Relaxed structures: Fd-3m Bi2Sn2O7(110) on F-43m InAs(110)

1 cell of Bi2Sn2O7(110) on 3 of InAs(110), with [1-10] along [1-1-2]; the film is strained by −0.6% and −0.6% in the plane and +1.6% along its normal. The learned potential PET-MAD placed the film on the substrate, for up to three pairs of terminations. DFT then relaxed up to 6 Å on each side of the interface, with the rest of the substrate held and the rest of the film rigid, and the same atoms of each slab alone.

The interface (33 As, 20 Bi, 33 In, 70 O and 20 Sn atoms), relaxed in r2SCAN+rVV10:
176
Lattice="4.3047 6.0877 0 -8.6093 6.0877 0 0 0 57.6" pbc="T T F"
As -2.147 1.722 7.157
As -6.452 7.81 7.157
As -2.147 7.81 7.157
In 0.003 0.433 7.89
In -4.302 6.521 7.89
In 0.003 6.521 7.89
In -2.143 3.034 9.469
In -6.447 9.122 9.469
In -2.143 9.122 9.469
As -4.296 4.554 9.591
As 0.009 4.554 9.591
As -4.296 10.642 9.591
In 0.003 0.021 11.744
As -2.148 1.553 11.684
In -4.301 6.109 11.744
In 0.003 6.109 11.744
As -6.453 7.641 11.684
As -2.148 7.641 11.684
In -2.152 3.044 13.861
In 2.152 3.044 13.861
As -4.305 4.566 13.861
As 0 4.566 13.861
In -2.152 9.132 13.861
As -4.305 10.653 13.861
In 0 0 16.013
As -2.152 1.522 16.013
In -4.305 6.088 16.013
In 0 6.088 16.013
As -6.457 7.61 16.013
As -2.152 7.61 16.013
In -2.152 3.044 18.165
In 2.152 3.044 18.165
As -4.305 4.566 18.165
As 0 4.566 18.165
In -2.152 9.132 18.165
As -4.305 10.653 18.165
In 0 0 20.318
As -2.152 1.522 20.318
In -4.305 6.088 20.318
In 0 6.088 20.318
As -6.457 7.61 20.318
As -2.152 7.61 20.318
In -2.152 3.044 22.47
In 2.152 3.044 22.47
As -4.305 4.566 22.47
As 0 4.566 22.47
In -2.152 9.132 22.47
As -4.305 10.653 22.47
In -0.01 0.036 24.586
As -2.162 1.547 24.63
In -4.303 6.114 24.576
In 0.017 6.071 24.641
As -2.141 7.609 24.63
As -6.45 7.636 24.654
As -4.282 4.535 26.664
In -2.183 9.278 26.675
As -4.371 10.677 26.747
In -2.139 2.986 26.849
As 0.009 4.523 26.784
In -6.479 9.056 26.903
In 0.13 0.398 28.518
In -4.534 6.247 28.593
As -2.187 7.493 28.599
In 0.191 6.204 28.79
As -2.045 1.653 29.096
As -6.435 7.866 29.274
O -3.988 5.295 30.408
O -2.407 7.915 30.38
O -0.283 6.078 30.88
Bi -4.019 3.1 31.072
Sn -2.248 6.006 31.209
O -2.058 3.977 31.524
Sn 1.407 5.729 32.438
O -5.117 3.683 32.812
O 1.378 7.98 32.79
O 0.578 3.794 32.908
O -2.959 6.448 32.966
O -3.488 11.334 33.001
Sn -1.216 2.968 33.073
O -5.383 8.326 33.1
Bi -3.378 9.116 33.188
Bi -5.513 5.986 33.281
O -0.271 6.406 34.138
O -0.283 1.704 34.307
O 2.318 5.275 34.409
Bi 1.868 3.059 34.573
O -2.072 3.896 34.588
Bi 0.005 8.57 34.633
Sn -2.159 5.903 34.808
Sn -4.369 11.931 34.79
O -4.178 5.614 35.139
O -2.326 7.948 35.145
O -6.687 6.31 35.187
O -4.087 9.915 35.182
O -1.423 5.546 36.708
Sn -5.406 5.896 36.75
O 3.688 6.419 36.71
Sn -3.233 8.901 36.741
O 0.907 8.105 36.792
O 0.959 3.537 36.907
Bi 0.879 5.826 36.94
O -4.986 7.879 36.887
O -1.505 9.981 36.86
Bi -1.09 2.651 36.991
O -4.106 5.33 38.231
O -2.301 7.87 38.227
O -4.215 9.962 38.208
O -6.658 6.353 38.28
Bi -6.249 8.914 38.514
Bi -0.194 9.044 38.514
Sn -2.185 5.872 38.636
Sn -4.305 11.948 38.625
O -0.188 6.284 38.932
O -0.323 1.772 38.963
O -1.893 3.86 38.956
O 2.334 5.402 38.975
Sn -1.09 2.828 40.549
Sn 1.061 5.875 40.532
O -2.799 6.403 40.533
O -3.591 11.553 40.533
O 0.661 3.867 40.637
O 1.458 7.875 40.632
O -5.453 8.167 40.618
O -1.095 9.656 40.62
Bi -5.578 5.866 40.69
Bi -3.22 8.791 40.802
O -0.149 1.783 42.039
O -2.063 3.874 42.019
O 2.351 5.33 42.042
O -0.201 6.353 42.092
Bi 1.959 2.956 42.326
Bi 0.208 8.914 42.326
Sn -2.153 5.86 42.437
Sn -4.338 11.96 42.448
O -6.645 6.284 42.744
O -4.122 5.402 42.787
O -2.475 7.859 42.775
O -4.045 9.948 42.768
O -1.439 5.465 44.344
Sn -5.396 5.875 44.344
O 3.658 6.403 44.345
O 1.057 3.568 44.431
O -4.999 7.875 44.443
O 1.004 8.167 44.429
Sn -3.242 8.916 44.361
O -1.491 9.955 44.449
Bi 0.879 5.866 44.501
Bi -1.068 2.704 44.614
O -2.274 7.893 45.848
O -4.11 5.329 45.862
O -6.639 6.277 45.929
O -4.194 9.969 45.859
Bi -0.239 9.018 46.123
Sn -2.194 5.881 46.208
Bi -6.193 8.986 46.301
Sn -4.328 11.945 46.308
O -0.345 1.78 46.513
O -0.177 6.321 46.549
O -1.955 3.862 46.609
O 2.33 5.327 46.699
Bi -5.773 5.841 48.002
Sn -1.038 2.821 48.091
O -2.738 6.423 48.092
O -5.255 7.882 48.067
O 0.736 3.748 48.159
O -7.889 5.751 48.2
Sn 0.932 5.767 48.153
O -0.839 9.081 48.453
O 1.821 7.547 48.593
Bi -3.097 8.526 48.657
O -1.841 3.69 49.71
O -0.247 6.122 49.732
Sn -2.221 5.724 49.938
Bi -3.889 2.766 50.133
O -3.993 4.919 50.399
O -2.611 7.625 50.488

The strained slab of Fd-3m Bi2Sn2O7(110) alone (20 Bi, 70 O and 20 Sn atoms), relaxed in r2SCAN+rVV10:
110
Lattice="4.3047 6.0877 0 -8.6093 6.0877 0 0 0 33.6" pbc="T T F"
O -4.157 5.199 6.871
O -2.759 7.927 6.972
Bi -4.063 3.064 7.196
Sn -2.413 5.994 7.411
O -0.438 6.343 7.576
O -2.05 3.942 7.691
O 1.573 7.787 8.765
Bi -3.239 8.763 8.846
O -0.952 9.427 8.924
O -7.944 5.809 9.104
O 0.492 3.971 9.185
Sn 0.716 6.005 9.159
O -5.512 8.208 9.214
Sn -1.279 3.01 9.307
Bi -5.869 6.083 9.32
O -2.939 6.603 9.28
O 2.279 5.435 10.346
O -2.315 4.033 10.678
O -0.446 1.954 10.774
Bi 2.08 3.233 10.8
O -0.343 6.51 10.777
Sn 4.153 6.037 10.966
Sn -2.329 6.06 11.148
Bi -0.22 9.236 11.154
O -6.761 6.402 11.383
O -2.517 8.074 11.449
O -4.262 5.501 11.539
O -4.405 10.15 11.486
O 3.547 6.567 12.936
Sn -3.446 9.076 12.947
O -1.585 5.615 12.997
Sn -5.579 6.058 13.006
O 0.725 8.335 13.003
O -1.676 10.119 13.042
Bi -1.167 2.735 13.145
O 0.851 3.71 13.072
O -5.186 8.036 13.09
Bi 0.65 5.996 13.16
O -4.288 5.483 14.483
O -6.84 6.506 14.532
O -2.484 8.023 14.48
O -4.397 10.115 14.46
Bi -6.431 9.067 14.767
Bi -0.376 9.197 14.767
Sn -2.368 6.026 14.889
Sn 4.122 6.013 14.878
O -0.505 1.925 15.216
O -2.075 4.013 15.209
O 2.152 5.555 15.228
O -0.371 6.437 15.185
Sn -1.272 2.981 16.802
Sn 0.879 6.027 16.785
O -2.982 6.556 16.786
O -3.774 11.706 16.785
O 0.479 4.02 16.89
Bi -5.761 6.019 16.942
O 1.276 8.028 16.884
O -5.635 8.32 16.87
O -1.278 9.809 16.872
Bi -3.402 8.944 17.055
O -0.331 1.936 18.291
O -2.245 4.027 18.271
O 2.169 5.483 18.295
O -0.383 6.506 18.344
Bi 1.776 3.109 18.578
Bi 0.026 9.067 18.578
Sn -2.335 6.013 18.689
Sn 4.089 6.026 18.7
O -4.305 5.555 19.039
O -6.828 6.437 18.996
O -2.658 8.012 19.027
O -4.227 10.101 19.02
O -1.622 5.618 20.597
Sn -5.578 6.027 20.596
O 3.475 6.556 20.597
Sn -3.425 9.069 20.613
O 0.875 3.721 20.684
O -5.181 8.028 20.696
O 0.822 8.32 20.681
O -1.673 10.108 20.701
Bi 0.696 6.019 20.753
Bi -1.25 2.857 20.866
O -4.293 5.482 22.114
O -2.457 8.046 22.1
O -4.376 10.122 22.111
O -6.821 6.43 22.182
Bi -0.421 9.171 22.375
Sn -2.377 6.034 22.46
Sn 4.099 6.01 22.561
Bi -6.375 9.139 22.553
O -0.527 1.933 22.765
O -0.36 6.474 22.801
O -2.137 4.015 22.862
O 2.147 5.479 22.951
Sn -1.22 2.974 24.343
Bi -5.955 5.994 24.255
O -2.92 6.576 24.344
O -5.438 8.035 24.319
O 0.553 3.901 24.411
Sn 0.75 5.92 24.406
O -8.071 5.904 24.453
O -1.022 9.234 24.705
O 1.638 7.7 24.846
Bi -3.28 8.679 24.91
O -2.023 3.843 25.962
O -0.429 6.275 25.984
Sn -2.403 5.878 26.191
Bi -4.071 2.919 26.385
O -4.176 5.072 26.651
O -2.793 7.778 26.741
